Relaxed structures: I41/amd Sn(101) on Pm-3m NdZn(111)

6 cells of Sn(101) on 5 of NdZn(111), with [1-3-1] along [1-21]; the film is strained by +3.9% and −4.5% in the plane and +1.0% along its normal. The learned potential PET-MAD placed the film on the substrate, for up to three pairs of terminations. DFT then relaxed up to 6 Å on each side of the interface, with the rest of the substrate held and the rest of the film rigid, and the same atoms of each slab alone.

The interface (Nd30Sn60Zn30), relaxed in r2SCAN+rVV10:
120
Lattice="0 8.9453 0 -12.9115 -4.4727 0 0 0 40.32" pbc="T T F"
Zn -7.754 -1.499 7.295
Zn -10.336 2.974 7.295
Zn -5.171 2.974 7.295
Zn -0.007 2.974 7.295
Zn -2.589 7.447 7.295
Nd -10.335 -2.992 7.788
Nd -7.753 1.481 7.788
Nd -2.588 1.481 7.788
Nd -5.17 5.953 7.788
Nd -0.006 5.953 7.788
Zn -10.337 -0.01 8.896
Zn -5.173 -0.01 8.896
Zn -7.755 4.463 8.896
Zn -2.59 4.463 8.896
Zn -0.008 8.935 8.896
Nd -7.752 -1.494 10.216
Nd -10.335 2.979 10.216
Nd -5.17 2.979 10.216
Nd -0.006 2.979 10.216
Nd -2.588 7.452 10.216
Zn -10.331 -2.981 11.122
Zn -7.748 1.492 11.122
Zn -2.584 1.492 11.122
Zn -5.166 5.964 11.122
Zn -0.002 5.964 11.122
Nd -10.329 0 12.327
Nd -5.165 0 12.327
Nd 0 0 12.327
Nd -7.747 4.473 12.327
Nd -2.582 4.473 12.327
Zn -7.747 -1.491 13.382
Zn -10.329 2.982 13.382
Zn -5.165 2.982 13.382
Zn 0 2.982 13.382
Zn -2.582 7.454 13.382
Nd -12.872 1.47 14.232
Nd -2.538 1.456 14.229
Nd -5.149 5.923 14.19
Nd -7.814 1.48 14.28
Nd -10.356 -2.788 14.462
Zn -7.621 4.59 15.427
Zn -4.777 -0.23 15.525
Zn -0.012 0.05 15.472
Zn -2.989 4.252 15.591
Zn -10.407 0.078 16.266
Nd -7.536 -1.38 16.429
Nd -5.411 2.577 16.427
Nd -10.219 3.27 16.367
Nd -2.344 7.142 16.388
Nd -0.265 3.077 16.549
Zn -4.889 5.52 17.139
Zn -2.768 1.121 17.264
Zn -12.509 1.631 17.324
Zn -10.347 -2.461 17.551
Zn -8.316 1.358 17.692
Nd -12.896 -4.313 18.734
Nd -7.479 4.802 18.741
Nd -4.589 -1.044 19.142
Sn -1.494 6.079 19.315
Sn -6.181 1.86 19.385
Nd -3.203 3.366 19.416
Sn -7.978 -0.89 19.514
Sn -10.06 2.869 19.506
Nd -11.397 -0.119 19.657
Sn -10.314 -3.153 20.46
Sn -2.224 -0.072 20.997
Sn -5.245 5.272 21.131
Sn -0.609 2.431 21.314
Sn -12.427 2.568 21.366
Sn -7.836 3.575 21.583
Sn -5.094 0.687 21.885
Sn -9.185 -0.387 22.09
Sn -3.48 3.292 22.688
Sn -11.96 0.105 23.12
Sn -9.997 4.881 23.362
Sn -7.433 1.491 23.572
Sn -5.476 6.72 23.619
Sn -1.213 7.939 23.655
Sn -12.643 -2.936 24.178
Sn -8.295 -1.906 24.44
Sn -1.763 5.072 24.483
Sn -3.798 0.07 24.629
Sn -10.291 2.187 24.589
Sn -5.806 3.855 24.606
Sn -10.462 -0.754 26.34
Sn -6.158 0.737 26.34
Sn -1.854 2.228 26.34
Sn -12.614 2.973 26.34
Sn -8.31 4.464 26.34
Sn -4.006 5.955 26.34
Sn -11.043 -3.562 27.293
Sn -6.739 -2.071 27.293
Sn -2.435 -0.58 27.293
Sn -8.891 1.656 27.293
Sn -4.587 3.147 27.293
Sn -0.283 4.638 27.293
Sn -8.943 -1.196 29.144
Sn -4.64 0.294 29.144
Sn -0.336 1.785 29.144
Sn -11.095 2.531 29.144
Sn -6.792 4.022 29.144
Sn -2.488 5.513 29.144
Sn -11.672 -0.272 30.164
Sn -7.368 1.219 30.164
Sn -3.065 2.709 30.164
Sn -9.52 4.946 30.164
Sn -5.216 6.437 30.164
Sn -0.913 7.928 30.164
Sn -11.919 -3.127 31.93
Sn -7.616 -1.636 31.93
Sn -3.312 -0.145 31.93
Sn -9.768 2.091 31.93
Sn -5.464 3.582 31.93
Sn -1.16 5.073 31.93
Sn -10.291 -0.74 32.869
Sn -5.987 0.751 32.869
Sn -1.683 2.242 32.869
Sn -12.443 2.987 32.869
Sn -8.139 4.478 32.869
Sn -3.835 5.969 32.869

The strained slab of I41/amd Sn(101) alone (Sn60), relaxed in r2SCAN+rVV10:
60
Lattice="0 8.9453 0 -12.9115 -4.4727 0 0 0 25.6" pbc="T T F"
Sn -11.096 -3.266 6.666
Sn -6.789 -1.777 6.676
Sn -2.487 -0.285 6.676
Sn -8.94 1.95 6.679
Sn -4.637 3.442 6.661
Sn -0.338 4.934 6.676
Sn -9.471 -0.897 7.681
Sn -5.168 0.599 7.68
Sn -0.86 2.087 7.683
Sn -11.622 2.834 7.678
Sn -7.312 4.321 7.686
Sn -3.019 5.814 7.68
Sn -11.897 0.009 9.421
Sn -7.592 1.498 9.428
Sn -3.294 2.992 9.415
Sn -9.748 5.226 9.415
Sn -5.441 6.72 9.424
Sn -1.137 8.207 9.424
Sn -12.456 -2.802 10.47
Sn -8.156 -1.315 10.468
Sn -3.849 0.182 10.467
Sn -10.306 2.417 10.466
Sn -6 3.908 10.472
Sn -1.7 5.395 10.466
Sn -10.387 -0.463 12.337
Sn -6.084 1.028 12.337
Sn -1.78 2.519 12.337
Sn -12.539 3.265 12.337
Sn -8.236 4.756 12.337
Sn -3.932 6.246 12.337
Sn -10.969 -3.27 13.289
Sn -6.665 -1.78 13.289
Sn -2.361 -0.289 13.289
Sn -8.817 1.948 13.289
Sn -4.513 3.439 13.289
Sn -0.209 4.929 13.289
Sn -8.869 -0.905 15.14
Sn -4.565 0.586 15.14
Sn -0.261 2.077 15.14
Sn -11.021 2.822 15.14
Sn -6.717 4.313 15.14
Sn -2.413 5.804 15.14
Sn -11.598 0.019 16.161
Sn -7.294 1.51 16.161
Sn -2.99 3.001 16.161
Sn -9.446 5.237 16.161
Sn -5.142 6.728 16.161
Sn -0.838 8.219 16.161
Sn -11.845 -2.835 17.926
Sn -7.541 -1.344 17.926
Sn -3.237 0.147 17.926
Sn -9.693 2.383 17.926
Sn -5.389 3.874 17.926
Sn -1.085 5.365 17.926
Sn -10.216 -0.448 18.865
Sn -5.912 1.043 18.865
Sn -1.609 2.534 18.865
Sn -12.368 3.279 18.865
Sn -8.064 4.77 18.865
Sn -3.76 6.261 18.865

The interface (Nd30Sn60Zn30), relaxed in r2SCAN+rVV10:
120
Lattice="0 8.9453 0 -12.9115 -4.4727 0 0 0 40.32" pbc="T T F"
Nd -10.344 -0.018 7.455
Nd -5.179 -0.018 7.455
Nd -7.761 4.455 7.455
Nd -2.597 4.455 7.455
Nd -0.014 8.928 7.455
Zn -7.76 -1.506 8.424
Zn -10.342 2.967 8.424
Zn -5.177 2.967 8.424
Zn -0.013 2.967 8.424
Zn -2.595 7.439 8.424
Nd -10.339 -2.991 9.545
Nd -7.757 1.482 9.545
Nd -2.592 1.482 9.545
Nd -5.175 5.954 9.545
Nd -0.01 5.954 9.545
Zn -10.332 -0.002 10.552
Zn -5.168 -0.002 10.552
Zn -7.75 4.471 10.552
Zn -2.586 4.471 10.552
Zn -0.003 8.943 10.552
Nd -7.75 -1.494 11.711
Nd -10.332 2.979 11.711
Nd -5.167 2.979 11.711
Nd -0.003 2.979 11.711
Nd -2.585 7.452 11.711
Zn -10.329 -2.982 12.809
Zn -7.747 1.491 12.809
Zn -2.582 1.491 12.809
Zn -5.165 5.964 12.809
Zn 0 5.964 12.809
Nd -10.329 0 13.863
Nd -5.165 0 13.863
Nd 0 0 13.863
Nd -7.747 4.473 13.863
Nd -2.582 4.473 13.863
Zn -2.583 7.432 14.843
Zn -7.797 -1.485 14.948
Zn -0.045 2.998 14.86
Zn -10.234 2.965 15.116
Zn -5.146 3.045 15.071
Nd -10.314 -3.009 15.845
Nd -7.696 1.45 15.942
Nd -12.844 1.587 15.884
Nd -5.25 6.02 15.888
Nd -2.662 1.43 16.009
Zn -10.298 0.034 16.942
Zn -7.808 4.404 16.916
Zn -2.666 4.47 16.896
Zn -12.7 4.534 17.102
Zn -5.354 -0.095 17.162
Nd -0.069 3.156 18.015
Nd -2.355 7.433 18.123
Nd -8.186 -1.757 18.454
Nd -10.059 2.713 18.555
Nd -5.159 3.513 18.569
Zn -10.792 -3.284 18.807
Zn -5.108 6.654 18.798
Zn -7.229 1.089 18.863
Zn -12.762 1.455 19.152
Zn -2.373 1.781 19.153
Sn -4.556 0.399 19.809
Sn -2.367 4.777 20.029
Sn -0.009 8.795 20.009
Sn -10.707 -0.559 20.187
Sn -7.701 2.913 20.826
Sn -6.492 5.745 20.892
Sn -9.495 5.257 21.146
Sn -6.997 -0.171 21.442
Sn -0.452 2.562 21.356
Sn -2.664 7.573 21.523
Sn -11.308 2.003 21.664
Sn -4.457 3.24 21.75
Sn -9.446 -0.82 23.074
Sn -0.712 5.219 23.064
Sn -2.639 1.309 23.309
Sn -4.941 6.58 23.291
Sn -11.319 4.524 23.468
Sn -7.157 2.987 23.668
Sn -5.465 0.508 24.14
Sn -12.04 -1.559 24.339
Sn -9.776 1.868 24.348
Sn -3.297 4.301 24.38
Sn -7.704 5.909 24.354
Sn -1.08 7.894 24.404
Sn -7.757 -0.344 26.196
Sn -12.061 1.147 26.196
Sn -1.301 1.893 26.196
Sn -5.605 3.383 26.196
Sn -9.909 4.874 26.196
Sn -3.453 7.111 26.196
Sn -10.49 -1.263 27.148
Sn -4.034 0.973 27.148
Sn -8.338 2.464 27.148
Sn -12.642 3.955 27.148
Sn -1.883 4.7 27.148
Sn -6.186 6.191 27.148
Sn -12.694 -2.138 28.999
Sn -6.239 0.099 28.999
Sn -10.542 1.59 28.999
Sn -4.087 3.826 28.999
Sn -8.39 5.317 28.999
Sn -1.935 7.553 28.999
Sn -8.967 -0.826 30.02
Sn -2.512 1.411 30.02
Sn -6.816 2.902 30.02
Sn -11.119 4.393 30.02
Sn -0.36 5.138 30.02
Sn -4.664 6.629 30.02
Sn -11.367 -1.698 31.785
Sn -4.911 0.538 31.785
Sn -9.215 2.029 31.785
Sn -2.759 4.265 31.785
Sn -7.063 5.756 31.785
Sn -0.607 7.992 31.785
Sn -7.586 -0.358 32.724
Sn -11.89 1.133 32.724
Sn -1.13 1.878 32.724
Sn -5.434 3.369 32.724
Sn -9.738 4.86 32.724
Sn -3.282 7.096 32.724
